Relaxed structures: P-3m1 Ag2F(01-11) on Fm-3m NaCl(100)

5 cells of Ag2F(01-11) on 6 of NaCl(100), with [10-1-1] along [011]; the film is strained by +4.3% and −4.8% in the plane and −0.6% along its normal. The learned potential PET-MAD placed the film on the substrate, for up to three pairs of terminations. DFT then relaxed up to 6 Å on each side of the interface, with the rest of the substrate held and the rest of the film rigid, and the same atoms of each slab alone.

The interface (50 Ag, 42 Cl, 25 F and 42 Na atoms), relaxed in r2SCAN+rVV10:
159
Lattice="7.8509 0 0 0 11.7764 0 0 0 43.2" pbc="T T F"
Cl 1.966 1.96 7.099
Cl 5.891 1.96 7.099
Cl 1.966 5.886 7.099
Cl 5.891 5.886 7.099
Cl 1.966 9.811 7.099
Cl 5.891 9.811 7.099
Na 0.003 -0.001 7.206
Na 3.929 -0.001 7.206
Na 0.003 3.925 7.206
Na 3.929 3.925 7.206
Na 0.003 7.85 7.206
Na 3.929 7.85 7.206
Cl 0.003 -0.001 9.945
Cl 3.928 -0.001 9.945
Na 1.974 1.968 9.913
Na 5.899 1.968 9.913
Cl 0.003 3.925 9.945
Cl 3.928 3.925 9.945
Na 1.974 5.893 9.913
Na 5.899 5.893 9.913
Cl 0.003 7.85 9.945
Cl 3.928 7.85 9.945
Na 1.974 9.819 9.913
Na 5.899 9.819 9.913
Na 0 0 12.712
Na 3.926 0 12.712
Cl 1.963 1.963 12.712
Cl 5.888 1.963 12.712
Na 0 3.925 12.712
Na 3.926 3.925 12.712
Cl 1.963 5.888 12.712
Cl 5.888 5.888 12.712
Na 0 7.851 12.712
Na 3.926 7.851 12.712
Cl 1.963 9.814 12.712
Cl 5.888 9.814 12.712
Cl 0 0 15.487
Cl 3.926 0 15.487
Na 1.963 1.963 15.487
Na 5.888 1.963 15.487
Cl 0 3.925 15.487
Cl 3.926 3.925 15.487
Na 1.963 5.888 15.487
Na 5.888 5.888 15.487
Cl 0 7.851 15.487
Cl 3.926 7.851 15.487
Na 1.963 9.814 15.487
Na 5.888 9.814 15.487
Na 0 0 18.263
Na 3.926 0 18.263
Cl 1.963 1.963 18.263
Cl 5.888 1.963 18.263
Na 0 3.925 18.263
Na 3.926 3.925 18.263
Cl 1.963 5.888 18.263
Cl 5.888 5.888 18.263
Na 0 7.851 18.263
Na 3.926 7.851 18.263
Cl 1.963 9.814 18.263
Cl 5.888 9.814 18.263
Cl 7.832 0.012 20.992
Na 5.882 1.966 21.006
Cl 3.936 3.923 20.974
Na 1.969 5.876 21.024
Na 1.944 9.839 21.042
Na 1.963 1.962 21.058
Cl 7.845 3.933 21.08
Na 5.884 5.918 21.063
Cl 0.012 7.843 21.084
Cl 3.904 7.875 21.09
Na 5.888 9.791 21.077
Cl 3.926 11.765 21.088
Na 3.963 3.888 23.643
Na 7.749 0.077 23.68
Cl 5.869 1.982 23.735
Cl 2.088 5.743 23.762
Cl 1.788 10.002 23.823
Cl 1.983 1.954 23.938
Na 7.776 3.987 23.934
Cl 5.824 5.971 23.911
Na 0.184 7.686 23.902
Na 3.728 8.004 23.918
Cl 5.946 9.729 23.938
Na 4.008 11.702 23.949
F 3.125 8.612 26.029
F 7.554 4.194 26.147
F 0.715 7.03 26.065
F 4.129 11.472 26.18
Ag 1.714 11.259 26.499
Ag 3.225 1.873 26.614
Ag 1.999 4.396 26.613
Ag 6.402 6.459 26.599
Ag 0.383 2.007 26.722
Ag 4.887 4.136 26.652
Ag 3.598 6.577 26.741
Ag 0.114 9.087 26.678
Ag 5.208 9.117 26.707
Ag 6.611 11.531 26.727
F 5.788 1.972 26.767
Ag 3.357 0.086 28.889
Ag 6.525 4.78 28.933
F 1.099 4.94 28.9
Ag 0.208 7.163 28.894
F 2.66 7.271 28.931
Ag 1.808 9.496 28.921
F 4.217 9.623 28.927
F 5.816 0.137 29.015
Ag 0.54 0.237 28.955
Ag 4.945 2.405 28.977
Ag 2.065 2.638 29.011
F 7.455 2.559 29.023
Ag 3.659 4.95 29.013
Ag 5.221 7.325 28.995
Ag 6.774 9.69 29.058
Ag 5.12 0.559 31.265
F 7.621 0.702 31.308
Ag 2.28 0.846 31.343
Ag 6.69 2.915 31.265
F 1.341 3.058 31.308
Ag 3.851 3.201 31.343
Ag 0.409 5.27 31.265
F 2.911 5.413 31.308
Ag 5.421 5.557 31.343
Ag 1.979 7.625 31.265
F 4.481 7.768 31.308
Ag 6.991 7.912 31.343
Ag 3.55 9.98 31.265
F 6.051 10.123 31.308
Ag 0.71 10.267 31.343
Ag 6.923 1.121 33.582
F 1.606 1.242 33.601
Ag 0.642 3.477 33.582
F 3.176 3.597 33.601
Ag 2.213 5.832 33.582
F 4.746 5.952 33.601
Ag 3.783 8.187 33.582
F 6.316 8.307 33.601
Ag 5.353 10.543 33.582
F 0.036 10.663 33.601
Ag 4.048 1.341 33.701
Ag 5.618 3.696 33.701
Ag 7.188 6.051 33.701
Ag 0.907 8.406 33.701
Ag 2.477 10.762 33.701
Ag 0.826 1.683 35.922
Ag 2.396 4.038 35.922
Ag 3.966 6.393 35.922
Ag 5.537 8.748 35.922
Ag 7.107 11.104 35.922
Ag 5.795 1.895 36.013
Ag 7.365 4.25 36.013
Ag 1.084 6.605 36.013
Ag 2.655 8.96 36.013
Ag 4.225 11.316 36.013
F 3.319 1.798 36.109
F 4.889 4.153 36.109
F 6.459 6.508 36.109
F 0.178 8.864 36.109
F 1.749 11.219 36.109

The strained slab of P-3m1 Ag2F(01-11) alone (50 Ag and 25 F atoms), relaxed in r2SCAN+rVV10:
75
Lattice="7.8509 0 0 0 11.7764 0 0 0 23.04" pbc="T T F"
Ag 3.17 1.904 6.804
F 5.689 1.996 6.773
Ag 4.74 4.259 6.804
F 7.261 4.353 6.773
Ag 6.31 6.614 6.804
F 0.978 6.705 6.773
Ag 0.03 8.969 6.804
F 2.55 9.064 6.773
Ag 1.6 11.325 6.804
F 4.119 11.417 6.773
Ag 0.298 2.094 6.919
Ag 1.868 4.449 6.919
Ag 3.438 6.805 6.919
Ag 5.009 9.16 6.919
Ag 6.579 11.515 6.919
Ag 3.365 0.076 9.11
Ag 4.935 2.432 9.109
Ag 6.505 4.787 9.11
Ag 0.224 7.142 9.11
Ag 1.795 9.498 9.11
F 5.838 0.184 9.244
Ag 0.498 0.27 9.227
F 7.408 2.539 9.244
Ag 2.068 2.625 9.227
F 1.127 4.895 9.244
Ag 3.639 4.981 9.227
F 2.698 7.25 9.245
Ag 5.208 7.336 9.227
F 4.268 9.606 9.243
Ag 6.779 9.691 9.227
Ag 5.13 0.555 11.481
F 7.631 0.699 11.524
Ag 6.7 2.911 11.481
F 1.35 3.054 11.524
Ag 0.419 5.266 11.481
F 2.921 5.409 11.524
Ag 1.989 7.621 11.481
F 4.491 7.764 11.524
Ag 3.559 9.977 11.481
F 6.061 10.12 11.524
Ag 2.29 0.842 11.559
Ag 3.86 3.197 11.559
Ag 5.431 5.553 11.559
Ag 7.001 7.908 11.559
Ag 0.72 10.263 11.559
Ag 6.933 1.118 13.798
F 1.616 1.238 13.817
Ag 0.652 3.473 13.798
F 3.186 3.593 13.817
Ag 2.222 5.828 13.798
F 4.756 5.948 13.817
Ag 3.792 8.184 13.798
F 6.326 8.303 13.817
Ag 5.363 10.539 13.798
F 0.045 10.659 13.817
Ag 4.057 1.337 13.917
Ag 5.628 3.692 13.917
Ag 7.198 6.047 13.917
Ag 0.917 8.403 13.917
Ag 2.487 10.758 13.917
Ag 0.836 1.679 16.138
Ag 2.406 4.034 16.138
Ag 3.976 6.389 16.138
Ag 5.546 8.745 16.138
Ag 7.117 11.1 16.138
Ag 5.805 1.891 16.229
Ag 7.375 4.246 16.229
Ag 1.094 6.601 16.229
Ag 2.664 8.957 16.229
Ag 4.235 11.312 16.229
F 3.329 1.794 16.325
F 4.899 4.149 16.325
F 6.469 6.505 16.325
F 0.188 8.86 16.325
F 1.758 11.215 16.325
